Relaxed surfaces of PdAu (P4/mmm)

Miller indices refer to the conventional cell with roughly a = 2.8 Å, c = 4.0 Å. A slab's termination, or an adsorbate's site, needn't be the most stable one. Unless it was free, the lattice is the bulk crystal's, which may come from another functional.

A (101) slab (4 Au and 4 Pd atoms), relaxed in RPBE:
8
Lattice="2.8924 0 0 0 4.9972 0 0 0 21.356" pbc="T T F"
Au 1.446 0.915 7.1
Pd 0 3.394 7.166
Pd 0 1.674 9.498
Au 1.446 4.182 9.501
Au 1.446 2.439 11.855
Pd 0 4.947 11.858
Pd 0 3.227 14.19
Au 1.446 0.709 14.256

A (101) slab with OH added as an adsorbate (8 Au, 1 H, 1 O and 8 Pd atoms), relaxed in RPBE with the first 8 atoms held:
18
Lattice="2.8924 4.9972 0 -2.8924 4.9972 0 0 0 21.356" pbc="T T F"
Au -1.446 5.912 5.85
Au 1.446 5.912 5.85
Pd 0 3.394 5.916
Pd 0 8.391 5.916
Pd 0 1.674 8.248
Pd 0 6.672 8.248
Au -1.446 4.182 8.251
Au 1.446 4.182 8.251
Pd -0.008 4.872 10.575
Au 1.446 7.364 10.624
Pd 0.008 9.869 10.575
Au -1.446 7.408 10.69
Au 1.446 5.369 12.939
Au -1.446 5.489 12.938
Pd -0.004 2.933 13.074
Pd 0.004 7.93 13.074
O -1.446 2.887 14.685
H -1.446 3.766 15.104

A (101) slab with OH added as an adsorbate (8 Au, 1 H, 1 O and 8 Pd atoms), relaxed in RPBE with the first 8 atoms held:
18
Lattice="2.8924 4.9972 0 -2.8924 4.9972 0 0 0 21.356" pbc="T T F"
Au -1.446 5.912 5.85
Au 1.446 5.912 5.85
Pd 0 3.394 5.916
Pd 0 8.391 5.916
Pd 0 1.674 8.248
Pd 0 6.672 8.248
Au -1.446 4.182 8.251
Au 1.446 4.182 8.251
Pd 0 4.898 10.589
Au -1.462 7.398 10.622
Au 1.462 7.399 10.624
Pd -0.001 9.889 10.591
Au -1.445 5.543 12.963
Au 1.443 5.544 12.964
Pd -0.001 8.059 12.954
Pd -0.001 3.056 13.07
O 0.019 2.986 15.055
H 0.019 3.903 15.389
